Relaxed structures from a DFT study of the CsCl-type NiAl(110) / Si-terminated fluorite CoSi2(111) junction

They can include metastable forms and reference structures, such as a clean host or a free molecule. Learned potentials proposed many of the starting structures, and made any amorphous part.

The stack (Al40Co32Ni40Si64), relaxed in r2SCAN under constraints:
176
Lattice="9.7212 0 0 -1.5738 9.8057 0 0 0 34" pbc="T T F"
Ni 3.547 0.613 6.5
Al 8.408 0.613 6.5
Ni 0.92 1.839 6.5
Al 5.781 1.839 6.5
Al 3.154 3.064 6.5
Ni 8.014 3.064 6.5
Al 0.527 4.29 6.5
Ni 5.387 4.29 6.5
Ni 2.76 5.516 6.5
Al 7.621 5.516 6.5
Ni 0.133 6.741 6.5
Al 4.994 6.741 6.5
Al 2.367 7.967 6.5
Ni 7.227 7.967 6.5
Al -0.26 9.193 6.5
Ni 4.6 9.193 6.5
Ni 0 0 8.508
Al 4.861 0 8.508
Al 2.234 1.226 8.508
Ni 7.094 1.226 8.508
Al -0.393 2.451 8.508
Ni 4.467 2.451 8.508
Ni 1.84 3.677 8.508
Al 6.701 3.677 8.508
Ni -0.787 4.903 8.508
Al 4.074 4.903 8.508
Al 1.447 6.129 8.508
Ni 6.307 6.129 8.508
Al -1.18 7.354 8.508
Ni 3.68 7.354 8.508
Ni 1.053 8.58 8.508
Al 5.914 8.58 8.508
Al 8.405 0.622 10.494
Ni 0.945 1.844 10.498
Al 5.777 1.846 10.511
Al 3.148 3.06 10.53
Ni 8.039 3.077 10.493
Al 0.56 4.279 10.538
Ni 5.377 4.305 10.501
Ni 2.777 5.512 10.49
Al 7.627 5.524 10.512
Ni 0.156 6.719 10.522
Al 4.992 6.754 10.511
Al 2.379 7.961 10.498
Ni 7.197 7.984 10.49
Al -0.28 9.194 10.477
Ni 4.57 9.207 10.545
Ni 3.552 0.595 10.562
Al 8.469 7.364 12.444
Ni 0.993 8.524 12.411
Ni 9.707 -0.001 12.496
Ni 7.13 1.258 12.496
Al -0.347 2.473 12.483
Ni 4.482 2.501 12.519
Al 6.719 3.729 12.451
Al 4.107 4.9 12.522
Al 1.511 6.057 12.526
Ni 6.281 6.163 12.541
Ni 3.668 7.357 12.522
Al 5.876 8.601 12.526
Al 4.833 0.024 12.644
Al 2.225 1.177 12.557
Ni -0.734 4.92 12.556
Ni 1.903 3.598 12.68
Ni 0.089 6.833 14.329
Al 5.912 1.908 14.395
Ni 8.059 3.147 14.38
Al 2.224 7.967 14.373
Al 8.436 0.689 14.476
Ni 0.794 1.789 14.549
Ni 5.559 4.356 14.51
Ni 2.916 5.346 14.529
Al 7.683 5.603 14.522
Ni 7.138 7.974 14.476
Al -0.331 9.146 14.459
Al 3.238 2.744 14.628
Al 4.913 6.756 14.562
Al 0.602 4.402 14.651
Ni 4.729 9.171 14.657
Ni 4.233 0.434 15.531
Si 2.026 0.781 16.318
Si 9.04 2.999 16.397
Si 2.646 4.293 16.544
Si 6.09 5.468 16.517
Si -0.146 6.625 16.503
Si 3.425 8.027 16.488
Si 6.631 9.047 16.459
Co 1.188 8.438 16.725
Si 5.48 1.834 16.789
Co 6.878 3.457 16.901
Co -0.084 0.946 16.987
Co 4.021 5.965 17.011
Co 7.483 7.069 17.079
Co 3.378 2.251 17.184
Co 0.581 4.655 17.233
Co 4.631 9.629 17.307
Si 7.634 1.456 17.946
Si 4.747 3.922 17.935
Si 1.925 6.393 17.893
Si -0.874 8.763 17.864
Si 4.044 0.176 17.988
Si 1.276 2.619 17.976
Si 8.197 5.066 17.952
Si 5.393 7.554 17.991
Si -0.041 0.968 19.387
Si 6.855 3.448 19.39
Si 4.023 5.911 19.419
Si 7.483 7.111 19.416
Si 1.182 8.35 19.382
Si 3.386 2.228 19.49
Si 0.579 4.67 19.5
Si 4.652 9.584 19.536
Co 4.093 0.178 20.236
Co 7.604 1.45 20.211
Co 1.284 2.631 20.24
Co 4.768 3.892 20.195
Co 8.184 5.096 20.218
Co 1.933 6.361 20.173
Co 5.389 7.54 20.234
Co -0.883 8.77 20.164
Si 5.48 1.856 21.031
Si 2.658 4.321 21.026
Si -0.171 6.759 21.041
Si 6.752 9.216 21.032
Si 2.007 0.621 21.054
Si 8.926 3.096 21.057
Si 6.105 5.535 21.056
Si 3.287 7.978 21.054
Si 4.126 0.208 22.536
Si 7.575 1.434 22.536
Si 1.302 2.659 22.536
Si 4.751 3.885 22.536
Si 8.2 5.111 22.536
Si 1.927 6.337 22.536
Si 5.376 7.562 22.536
Si -0.896 8.788 22.536
Co 2.03 0.638 23.335
Co 5.479 1.864 23.335
Co 8.927 3.09 23.335
Co 2.655 4.316 23.335
Co 6.104 5.541 23.335
Co -0.169 6.767 23.335
Co 3.28 7.993 23.335
Co 6.729 9.218 23.335
Si -0.066 1.069 24.135
Si 3.383 2.295 24.135
Si 6.831 3.52 24.135
Si 0.559 4.746 24.135
Si 4.008 5.972 24.135
Si 7.456 7.197 24.135
Si 1.184 8.423 24.135
Si 4.633 9.649 24.135
Si 2.029 0.644 25.639
Si 5.478 1.87 25.639
Si 8.926 3.096 25.639
Si 2.654 4.321 25.639
Si 6.103 5.547 25.639
Si -0.17 6.773 25.639
Si 3.279 7.998 25.639
Si 6.728 9.224 25.639
Co -0.067 1.075 26.439
Co 3.381 2.3 26.439
Co 6.83 3.526 26.439
Co 0.558 4.752 26.439
Co 4.006 5.977 26.439
Co 7.455 7.203 26.439
Co 1.183 8.429 26.439
Co 4.631 9.655 26.439
Si 4.109 0.279 27.238
Si 7.558 1.505 27.238
Si 1.285 2.731 27.238
Si 4.734 3.956 27.238
Si 8.183 5.182 27.238
Si 1.91 6.408 27.238
Si 5.359 7.634 27.238
Si -0.914 8.859 27.238

The stack (Al40Co32Ni40Si64), relaxed in r2SCAN under constraints:
176
Lattice="9.7212 0 0 -1.5738 9.8057 0 0 0 34" pbc="T T F"
Ni 3.547 0.613 6.5
Al 8.408 0.613 6.5
Ni 0.92 1.839 6.5
Al 5.781 1.839 6.5
Al 3.154 3.064 6.5
Ni 8.014 3.064 6.5
Al 0.527 4.29 6.5
Ni 5.387 4.29 6.5
Ni 2.76 5.516 6.5
Al 7.621 5.516 6.5
Ni 0.133 6.741 6.5
Al 4.994 6.741 6.5
Al 2.367 7.967 6.5
Ni 7.227 7.967 6.5
Al -0.26 9.193 6.5
Ni 4.6 9.193 6.5
Ni 0 0 8.508
Al 4.861 0 8.508
Al 2.234 1.226 8.508
Ni 7.094 1.226 8.508
Al -0.393 2.451 8.508
Ni 4.467 2.451 8.508
Ni 1.84 3.677 8.508
Al 6.701 3.677 8.508
Ni -0.787 4.903 8.508
Al 4.074 4.903 8.508
Al 1.447 6.129 8.508
Ni 6.307 6.129 8.508
Al -1.18 7.354 8.508
Ni 3.68 7.354 8.508
Ni 1.053 8.58 8.508
Al 5.914 8.58 8.508
Ni 3.589 0.619 10.493
Al 8.396 0.598 10.522
Ni 0.897 1.849 10.497
Al 5.796 1.816 10.532
Al 3.148 3.064 10.513
Ni 8.007 3.052 10.484
Ni 5.389 4.244 10.507
Al 0.512 4.297 10.512
Ni 2.725 5.515 10.498
Al 7.623 5.504 10.502
Al 4.971 6.731 10.492
Ni 0.108 6.752 10.546
Ni 7.217 7.945 10.548
Al 2.367 7.964 10.493
Al -0.256 9.19 10.502
Ni 4.624 9.187 10.522
Al 2.251 1.262 12.423
Ni 6.242 6.049 12.425
Ni 0.032 0.036 12.484
Al 9.315 2.446 12.504
Al 6.738 3.599 12.527
Ni 1.783 3.695 12.542
Al 4.001 4.872 12.461
Ni 8.908 4.885 12.534
Al 1.364 6.142 12.55
Ni 3.621 7.303 12.501
Ni 1.118 8.592 12.494
Al 3.348 9.775 12.536
Ni 7.095 1.159 12.606
Ni 4.493 2.427 12.566
Al 8.517 7.354 12.608
Al 5.928 8.514 12.591
Ni 3.545 0.669 14.369
Ni 1.021 1.873 14.428
Ni 5.364 4.308 14.365
Al 7.467 5.505 14.397
Al 4.909 6.616 14.421
Al -0.135 9.284 14.361
Al 8.506 0.488 14.499
Al 3.168 3.138 14.535
Ni 2.61 5.491 14.457
Al 2.397 8.001 14.534
Ni 8.109 2.878 14.56
Al 0.428 4.278 14.587
Ni 4.597 9.021 14.641
Al 5.786 1.86 14.662
Ni 0.047 6.725 14.797
Ni 7.327 8.003 14.791
Si 4.437 0.31 16.388
Si 1.528 2.708 16.484
Si 5.005 3.895 16.501
Si 8.562 5.291 16.541
Si 2.041 6.386 16.464
Si 5.623 7.774 16.467
Si 7.759 1.622 16.554
Si -0.729 8.672 16.569
Co 2.217 0.643 16.813
Co 6.345 5.671 16.794
Co 9.195 3.231 17.03
Co 2.897 4.346 16.997
Co 3.498 8.068 16.986
Co 6.95 9.353 17.088
Co 5.701 1.934 17.257
Co 0.084 6.836 17.414
Si 0.179 1.145 17.9
Si 3.576 2.312 17.904
Si 7.075 3.651 17.909
Si 4.245 6.029 17.852
Si 1.453 8.537 17.914
Si 0.846 4.793 17.997
Si 7.632 7.252 17.979
Si 4.852 9.71 17.96
Si 2.252 0.689 19.352
Si 9.169 3.158 19.41
Si 2.906 4.363 19.389
Si 6.315 5.607 19.375
Si 3.518 8.047 19.379
Si 6.952 9.291 19.435
Si 5.709 1.932 19.513
Si 0.058 6.826 19.602
Co 0.181 1.135 20.174
Co 3.578 2.34 20.184
Co 7.072 3.614 20.179
Co 0.818 4.781 20.244
Co 4.245 6.028 20.15
Co 7.641 7.25 20.229
Co 1.437 8.515 20.193
Co 4.858 9.697 20.227
Si 4.341 0.349 21.044
Si 7.801 1.572 21.019
Si 4.956 4.009 21.023
Si 8.419 5.232 21.048
Si 2.168 6.475 21.028
Si 5.56 7.683 21.045
Si -0.685 8.92 21.026
Si 1.515 2.773 21.053
Si 0.161 1.135 22.528
Si 3.61 2.361 22.528
Si 7.059 3.587 22.528
Si 0.786 4.812 22.528
Si 4.235 6.038 22.528
Si 7.684 7.264 22.528
Si 1.411 8.489 22.528
Si 4.86 9.715 22.528
Co 4.338 0.34 23.327
Co 7.786 1.566 23.327
Co 1.514 2.791 23.327
Co 4.963 4.017 23.327
Co 8.411 5.243 23.327
Co 2.139 6.468 23.327
Co 5.588 7.694 23.327
Co -0.685 8.92 23.327
Si 2.241 0.77 24.127
Si 5.69 1.996 24.127
Si 9.139 3.222 24.127
Si 2.866 4.447 24.127
Si 6.315 5.673 24.127
Si 0.043 6.899 24.127
Si 3.491 8.125 24.127
Si 6.94 9.35 24.127
Si 4.337 0.346 25.631
Si 7.785 1.571 25.631
Si 1.513 2.797 25.631
Si 4.961 4.023 25.631
Si 8.41 5.248 25.631
Si 2.138 6.474 25.631
Si 5.586 7.7 25.631
Si -0.686 8.926 25.631
Co 2.24 0.776 26.431
Co 5.689 2.002 26.431
Co 9.138 3.227 26.431
Co 2.865 4.453 26.431
Co 6.314 5.679 26.431
Co 0.042 6.905 26.431
Co 3.49 8.13 26.431
Co 6.939 9.356 26.431
Si 0.144 1.206 27.231
Si 3.593 2.432 27.231
Si 7.042 3.658 27.231
Si 0.769 4.884 27.231
Si 4.218 6.109 27.231
Si 7.667 7.335 27.231
Si 1.394 8.561 27.231
Si 4.843 9.786 27.231

The stack (Al40Co32Ni40Si64), relaxed in r2SCAN under constraints:
176
Lattice="9.7212 0 0 -1.5738 9.8057 0 0 0 34" pbc="T T F"
Ni 3.547 0.613 6.5
Al 8.408 0.613 6.5
Ni 0.92 1.839 6.5
Al 5.781 1.839 6.5
Al 3.154 3.064 6.5
Ni 8.014 3.064 6.5
Al 0.527 4.29 6.5
Ni 5.387 4.29 6.5
Ni 2.76 5.516 6.5
Al 7.621 5.516 6.5
Ni 0.133 6.741 6.5
Al 4.994 6.741 6.5
Al 2.367 7.967 6.5
Ni 7.227 7.967 6.5
Al -0.26 9.193 6.5
Ni 4.6 9.193 6.5
Ni 0 0 8.508
Al 4.861 0 8.508
Al 2.234 1.226 8.508
Ni 7.094 1.226 8.508
Al -0.393 2.451 8.508
Ni 4.467 2.451 8.508
Ni 1.84 3.677 8.508
Al 6.701 3.677 8.508
Ni -0.787 4.903 8.508
Al 4.074 4.903 8.508
Al 1.447 6.129 8.508
Ni 6.307 6.129 8.508
Al -1.18 7.354 8.508
Ni 3.68 7.354 8.508
Ni 1.053 8.58 8.508
Al 5.914 8.58 8.508
Ni 3.524 0.635 10.522
Al 8.41 0.6 10.511
Ni 0.903 1.842 10.489
Al 5.775 1.83 10.512
Ni 8.024 3.049 10.501
Al 3.121 3.075 10.538
Al 0.532 4.294 10.53
Ni 5.363 4.278 10.493
Ni 2.736 5.51 10.498
Al 7.624 5.508 10.511
Al 4.997 6.733 10.494
Al 2.386 7.966 10.477
Ni 7.258 7.953 10.544
Al -0.272 9.199 10.498
Ni 4.63 9.176 10.49
Ni 0.128 6.759 10.562
Ni 1.113 8.636 12.411
Al 3.358 9.796 12.443
Ni 7.12 1.192 12.541
Al 2.168 1.297 12.526
Al 9.294 2.454 12.522
Al 6.682 3.625 12.451
Al 4.027 4.881 12.483
Ni 8.919 4.853 12.518
Ni 6.271 6.097 12.495
Ni 3.695 7.355 12.496
Al 5.952 8.559 12.526
Ni -1.561 9.803 12.522
Ni 4.414 2.435 12.556
Al 1.455 6.177 12.557
Al -1.153 7.331 12.644
Ni 1.777 3.757 12.68
Ni 3.591 0.521 14.329
Ni 5.343 4.207 14.38
Al 7.489 5.447 14.395
Al -0.118 9.193 14.373
Al 5.718 1.751 14.521
Ni 0.763 2.008 14.529
Ni 7.842 2.998 14.51
Ni 2.886 5.565 14.549
Al 4.965 6.665 14.475
Al 2.438 8.014 14.458
Ni 4.689 9.186 14.475
Al 8.488 0.598 14.562
Al 0.442 4.611 14.628
Al 3.078 2.953 14.651
Ni 7.098 7.99 14.656
Ni -0.554 6.921 15.532
Si 1.653 6.574 16.317
Si 4.36 4.357 16.396
Si 3.825 0.731 16.503
Si 7.31 1.887 16.517
Si 1.033 3.062 16.544
Si 5.195 8.114 16.458
Si -1.32 9.134 16.488
Co 0.917 8.723 16.725
Si 7.92 5.522 16.789
Co 6.522 3.899 16.901
Co 9.379 1.39 17.011
Co 3.762 6.409 16.986
Co 5.917 0.286 17.078
Co 3.097 2.701 17.233
Co 0.3 5.104 17.183
Co 7.195 7.532 17.307
Si 1.754 0.962 17.892
Si 8.653 3.433 17.935
Si 5.766 5.899 17.946
Si 2.979 8.398 17.863
Si 5.202 2.289 17.951
Si 2.403 4.736 17.975
Si -0.366 7.179 17.987
Si 6.433 9.607 17.99
Si 5.917 0.244 19.416
Si 9.377 1.444 19.418
Si 6.544 3.908 19.389
Si 3.719 6.388 19.386
Si 0.922 8.811 19.382
Si 3.099 2.685 19.5
Si 0.292 5.127 19.489
Si 7.174 7.578 19.535
Co 1.746 0.995 20.173
Co 5.215 2.259 20.217
Co 8.632 3.464 20.194
Co 2.395 4.724 20.239
Co 5.796 5.905 20.211
Co -0.415 7.177 20.236
Co 2.987 8.392 20.163
Co 6.437 9.621 20.233
Si 3.849 0.597 21.04
Si 1.02 3.035 21.026
Si 7.919 5.5 21.03
Si 5.074 7.945 21.031
Si 7.295 1.82 21.056
Si 4.474 4.26 21.057
Si 1.671 6.735 21.053
Si -1.183 9.183 21.054
Si 1.75 1.019 22.535
Si 5.199 2.245 22.535
Si 8.648 3.471 22.535
Si 2.375 4.696 22.535
Si 5.824 5.922 22.535
Si -0.448 7.148 22.535
Si 3 8.373 22.535
Si 6.449 9.599 22.535
Co 3.847 0.589 23.335
Co 7.295 1.814 23.335
Co 1.023 3.04 23.335
Co 4.472 4.266 23.335
Co 7.92 5.492 23.335
Co 1.648 6.717 23.335
Co 5.097 7.943 23.335
Co -1.176 9.169 23.335
Si 5.943 0.158 24.134
Si 9.392 1.384 24.134
Si 3.119 2.61 24.134
Si 6.568 3.835 24.134
Si 0.295 5.061 24.134
Si 3.744 6.287 24.134
Si 7.193 7.513 24.134
Si 0.92 8.738 24.134
Si 3.848 0.583 25.639
Si 7.297 1.809 25.639
Si 1.024 3.034 25.639
Si 4.473 4.26 25.639
Si 7.922 5.486 25.639
Si 1.649 6.712 25.639
Si 5.098 7.937 25.639
Si -1.175 9.163 25.639
Co 5.944 0.153 26.438
Co 9.393 1.378 26.438
Co 3.12 2.604 26.438
Co 6.569 3.83 26.438
Co 0.297 5.055 26.438
Co 3.745 6.281 26.438
Co 7.194 7.507 26.438
Co 0.922 8.733 26.438
Si 1.768 0.948 27.238
Si 5.216 2.174 27.238
Si 8.665 3.399 27.238
Si 2.393 4.625 27.238
Si 5.841 5.851 27.238
Si -0.431 7.076 27.238
Si 3.018 8.302 27.238
Si 6.466 9.528 27.238

The stack (Al39Co32Ni39Si64), relaxed in r2SCAN under constraints:
174
Lattice="9.7212 0 0 -1.5738 9.8057 0 0 0 34" pbc="T T F"
Ni 3.547 0.613 6.5
Al 8.408 0.613 6.5
Ni 0.92 1.839 6.5
Al 5.781 1.839 6.5
Al 3.154 3.064 6.5
Ni 8.014 3.064 6.5
Al 0.527 4.29 6.5
Ni 5.387 4.29 6.5
Ni 2.76 5.516 6.5
Al 7.621 5.516 6.5
Ni 0.133 6.741 6.5
Al 4.994 6.741 6.5
Al 2.367 7.967 6.5
Ni 7.227 7.967 6.5
Al -0.26 9.193 6.5
Ni 4.6 9.193 6.5
Ni 0 0 8.508
Al 4.861 0 8.508
Al 2.234 1.226 8.508
Ni 7.094 1.226 8.508
Al -0.393 2.451 8.508
Ni 4.467 2.451 8.508
Ni 1.84 3.677 8.508
Al 6.701 3.677 8.508
Ni -0.787 4.903 8.508
Al 4.074 4.903 8.508
Al 1.447 6.129 8.508
Ni 6.307 6.129 8.508
Al -1.18 7.354 8.508
Ni 3.68 7.354 8.508
Ni 1.053 8.58 8.508
Al 5.914 8.58 8.508
Ni 3.573 0.648 10.462
Al 8.397 0.613 10.491
Ni 0.957 1.78 10.489
Al 5.769 1.868 10.525
Al 3.172 3.074 10.508
Ni 7.971 3.075 10.481
Al 0.531 4.272 10.496
Ni 5.369 4.311 10.53
Ni 2.773 5.529 10.546
Al 7.615 5.524 10.479
Ni 0.129 6.685 10.481
Al 5.001 6.767 10.513
Ni 7.264 7.979 10.546
Al -0.215 9.156 10.541
Ni 4.599 9.227 10.509
Al 2.339 7.981 10.578
Al 9.323 2.434 12.375
Al 4.87 0.083 12.485
Al 2.26 1.122 12.476
Ni 7.118 1.292 12.527
Ni 1.822 3.569 12.456
Al 6.625 3.72 12.55
Ni 8.874 4.934 12.474
Ni 6.409 6.219 12.483
Ni 3.705 7.317 12.488
Al -0.994 7.383 12.524
Al 5.872 8.647 12.543
Ni 8.109 9.8 12.5
Ni 4.431 2.496 12.599
Al 4.092 4.941 12.597
Al 1.492 6.077 12.569
Ni 1.419 8.474 13.04
Ni 0.888 1.873 14.332
Ni 8.035 2.959 14.333
Al 0.37 4.191 14.33
Al 5.171 6.843 14.39
Ni 7.405 7.938 14.399
Al 8.438 0.522 14.546
Ni 3.466 0.84 14.539
Al 3.027 3.367 14.535
Al 7.574 5.442 14.529
Ni 3.978 8.898 14.506
Al 5.841 1.713 14.605
Ni 0.258 6.704 14.635
Al -0.287 9.247 14.55
Ni 2.915 5.955 14.791
Si 1.939 8.363 15.394
Si 0.566 1.083 16.414
Si 3.971 2.085 16.444
Si 7.413 3.525 16.38
Si 1.175 5.135 16.359
Si 8.28 7.208 16.35
Si 5.079 9.576 16.365
Si 4.545 5.834 16.504
Co -0.043 3.22 16.825
Co 6.736 5.618 16.948
Co 7.241 9.249 16.882
Co 2.657 0.281 16.956
Co 3.159 4.186 16.994
Co 3.618 7.914 16.972
Co 6.095 1.874 17.13
Co 0.748 7.187 17.091
Si 8.21 1.495 17.817
Si 5.35 3.891 17.828
Si 8.852 5.2 17.823
Si 5.884 7.61 17.802
Si 4.735 0.177 17.917
Si 1.939 2.509 17.869
Si -0.458 8.844 17.944
Si 2.573 6.23 18
Si -0.172 3.116 19.283
Si 6.703 5.556 19.32
Si 7.267 9.233 19.324
Si 2.63 0.575 19.37
Si 6.089 1.858 19.413
Si 3.249 4.265 19.385
Si 0.45 6.812 19.397
Si 3.858 7.973 19.368
Co 8.211 1.459 20.104
Co 1.894 2.609 20.11
Co 5.358 3.899 20.117
Co 8.817 5.123 20.078
Co 5.956 7.569 20.099
Co 4.722 0.191 20.156
Co 2.527 6.301 20.199
Co -0.358 8.794 20.17
Si 0.542 1.004 20.987
Si 4 2.227 20.96
Si 7.464 3.472 20.952
Si 1.17 4.635 20.964
Si 4.641 5.905 20.968
Si 8.044 7.113 20.961
Si 1.777 8.349 20.969
Si 5.262 9.6 20.959
Si 4.733 0.198 22.457
Si 8.182 1.424 22.457
Si 1.909 2.649 22.457
Si 5.358 3.875 22.457
Si 8.807 5.101 22.457
Si 2.534 6.326 22.457
Si 5.983 7.552 22.457
Si -0.289 8.778 22.457
Co 0.557 0.993 23.257
Co 4.006 2.219 23.257
Co 7.454 3.445 23.257
Co 1.182 4.67 23.257
Co 4.631 5.896 23.257
Co 8.079 7.122 23.257
Co 1.807 8.347 23.257
Co 5.256 9.573 23.257
Si 2.653 0.563 24.056
Si 6.102 1.788 24.056
Si -0.171 3.014 24.056
Si 3.278 4.24 24.056
Si 6.727 5.466 24.056
Si 0.454 6.691 24.056
Si 3.903 7.917 24.056
Si 7.352 9.143 24.056
Si 0.558 0.987 25.561
Si 4.007 2.213 25.561
Si 7.455 3.439 25.561
Si 1.183 4.665 25.561
Si 4.632 5.89 25.561
Si 8.08 7.116 25.561
Si 1.808 8.342 25.561
Si 5.257 9.567 25.561
Co 2.654 0.557 26.361
Co 6.103 1.783 26.361
Co -0.17 3.008 26.361
Co 3.279 4.234 26.361
Co 6.728 5.46 26.361
Co 0.455 6.686 26.361
Co 3.904 7.911 26.361
Co 7.353 9.137 26.361
Si 4.75 0.127 27.16
Si 8.199 1.352 27.16
Si 1.927 2.578 27.16
Si 5.375 3.804 27.16
Si 8.824 5.029 27.16
Si 2.552 6.255 27.16
Si 6 7.481 27.16
Si -0.272 8.707 27.16

The stack (Al39Co32Ni39Si64), relaxed in r2SCAN under constraints:
174
Lattice="9.7212 0 0 -1.5738 9.8057 0 0 0 34" pbc="T T F"
Ni 3.547 0.613 6.5
Al 8.408 0.613 6.5
Ni 0.92 1.839 6.5
Al 5.781 1.839 6.5
Al 3.154 3.064 6.5
Ni 8.014 3.064 6.5
Al 0.527 4.29 6.5
Ni 5.387 4.29 6.5
Ni 2.76 5.516 6.5
Al 7.621 5.516 6.5
Ni 0.133 6.741 6.5
Al 4.994 6.741 6.5
Al 2.367 7.967 6.5
Ni 7.227 7.967 6.5
Al -0.26 9.193 6.5
Ni 4.6 9.193 6.5
Ni 0 0 8.508
Al 4.861 0 8.508
Al 2.234 1.226 8.508
Ni 7.094 1.226 8.508
Al -0.393 2.451 8.508
Ni 4.467 2.451 8.508
Ni 1.84 3.677 8.508
Al 6.701 3.677 8.508
Ni -0.787 4.903 8.508
Al 4.074 4.903 8.508
Al 1.447 6.129 8.508
Ni 6.307 6.129 8.508
Al -1.18 7.354 8.508
Ni 3.68 7.354 8.508
Ni 1.053 8.58 8.508
Al 5.914 8.58 8.508
Al 8.41 0.618 10.471
Ni 0.959 1.83 10.545
Al 5.789 1.84 10.512
Al 3.148 3.046 10.518
Ni 8.061 3.085 10.481
Al 0.558 4.27 10.543
Ni 5.36 4.3 10.498
Ni 2.74 5.495 10.5
Al 7.616 5.524 10.514
Ni 0.138 6.691 10.533
Al 4.952 6.759 10.531
Al 2.378 7.954 10.511
Ni 7.182 7.963 10.492
Al -0.283 9.177 10.466
Ni 4.593 9.216 10.521
Ni 3.527 0.598 10.569
Al 6.717 3.701 12.407
Ni 0.979 8.487 12.381
Ni 8.07 9.758 12.421
Ni 7.227 1.223 12.486
Al -0.315 2.457 12.522
Ni 4.471 2.471 12.512
Ni -0.763 4.901 12.55
Al 4.076 4.912 12.487
Ni 6.244 6.142 12.516
Al 8.468 7.374 12.484
Al 4.869 0.033 12.563
Ni 1.909 3.578 12.616
Al 1.504 6.052 12.594
Ni 3.592 7.397 12.629
Al 5.816 8.589 12.55
Al 2.166 1.082 12.655
Al 5.991 1.857 14.343
Ni 8.013 3.123 14.34
Ni 0.076 6.822 14.349
Ni 5.481 4.24 14.4
Ni 7.062 7.95 14.432
Ni -0.348 9.25 14.448
Al 8.71 0.677 14.522
Ni 2.896 5.096 14.541
Al 7.607 5.601 14.507
Al 1.981 8.363 14.461
Al 3.321 2.634 14.593
Al 0.496 4.335 14.625
Al 4.892 6.666 14.579
Ni 4.438 9.099 14.731
Si 1.957 0.357 16.266
Si 8.842 2.646 16.345
Si 5.97 5.074 16.446
Si -0.293 6.256 16.44
Si 3.244 7.663 16.427
Si 6.418 8.776 16.39
Si 5.281 1.276 16.523
Si 2.468 3.962 16.493
Co 1.032 8.022 16.786
Co 9.523 0.563 16.898
Co 6.664 3.032 16.855
Co 3.897 5.606 16.933
Co 7.318 6.734 16.942
Co 3.229 1.92 17.043
Co 0.406 4.272 17.175
Co 4.474 9.212 17.336
Si 1.78 6.005 17.838
Si -1.046 8.39 17.815
Si 7.461 1.076 17.859
Si 1.123 2.23 17.864
Si 4.597 3.526 17.86
Si 8.017 4.695 17.862
Si 5.254 7.173 17.93
Si 2.308 9.636 17.893
Si 9.523 0.595 19.31
Si 6.681 3.059 19.307
Si 3.873 5.53 19.338
Si 7.327 6.741 19.328
Si 1.023 7.977 19.297
Si 3.228 1.854 19.379
Si 0.411 4.3 19.437
Si 4.48 9.202 19.525
Co 7.446 1.072 20.136
Co 4.601 3.51 20.126
Co 8.009 4.719 20.134
Co 1.778 5.981 20.11
Co -1.047 8.391 20.11
Co 1.125 2.259 20.151
Co 5.237 7.153 20.179
Co 2.345 9.622 20.165
Si 1.838 0.25 20.978
Si 5.318 1.484 20.959
Si 8.762 2.723 20.98
Si 2.496 3.938 20.953
Si 5.94 5.146 20.986
Si -0.332 6.376 20.959
Si 3.118 7.604 20.978
Si 6.591 8.838 20.965
Si 7.408 1.056 22.464
Si 1.136 2.282 22.464
Si 4.584 3.508 22.464
Si 8.033 4.733 22.464
Si 1.761 5.959 22.464
Si 5.209 7.185 22.464
Si -1.063 8.411 22.464
Si 2.386 9.636 22.464
Co 1.863 0.261 23.263
Co 5.312 1.487 23.263
Co 8.761 2.712 23.263
Co 2.488 3.938 23.263
Co 5.937 5.164 23.263
Co -0.336 6.39 23.263
Co 3.113 7.615 23.263
Co 6.562 8.841 23.263
Si 9.488 0.691 24.063
Si 3.216 1.917 24.063
Si 6.665 3.143 24.063
Si 0.392 4.369 24.063
Si 3.841 5.594 24.063
Si 7.289 6.82 24.063
Si 1.017 8.046 24.063
Si 4.466 9.271 24.063
Si 1.862 0.267 25.567
Si 5.311 1.492 25.567
Si 8.76 2.718 25.567
Si 2.487 3.944 25.567
Si 5.936 5.17 25.567
Si -0.337 6.395 25.567
Si 3.112 7.621 25.567
Si 6.561 8.847 25.567
Co 9.487 0.697 26.367
Co 3.215 1.923 26.367
Co 6.663 3.149 26.367
Co 0.391 4.374 26.367
Co 3.84 5.6 26.367
Co 7.288 6.826 26.367
Co 1.016 8.051 26.367
Co 4.465 9.277 26.367
Si 7.391 1.128 27.167
Si 1.118 2.353 27.167
Si 4.567 3.579 27.167
Si 8.016 4.805 27.167
Si 1.743 6.03 27.167
Si 5.192 7.256 27.167
Si -1.08 8.482 27.167
Si 2.368 9.708 27.167
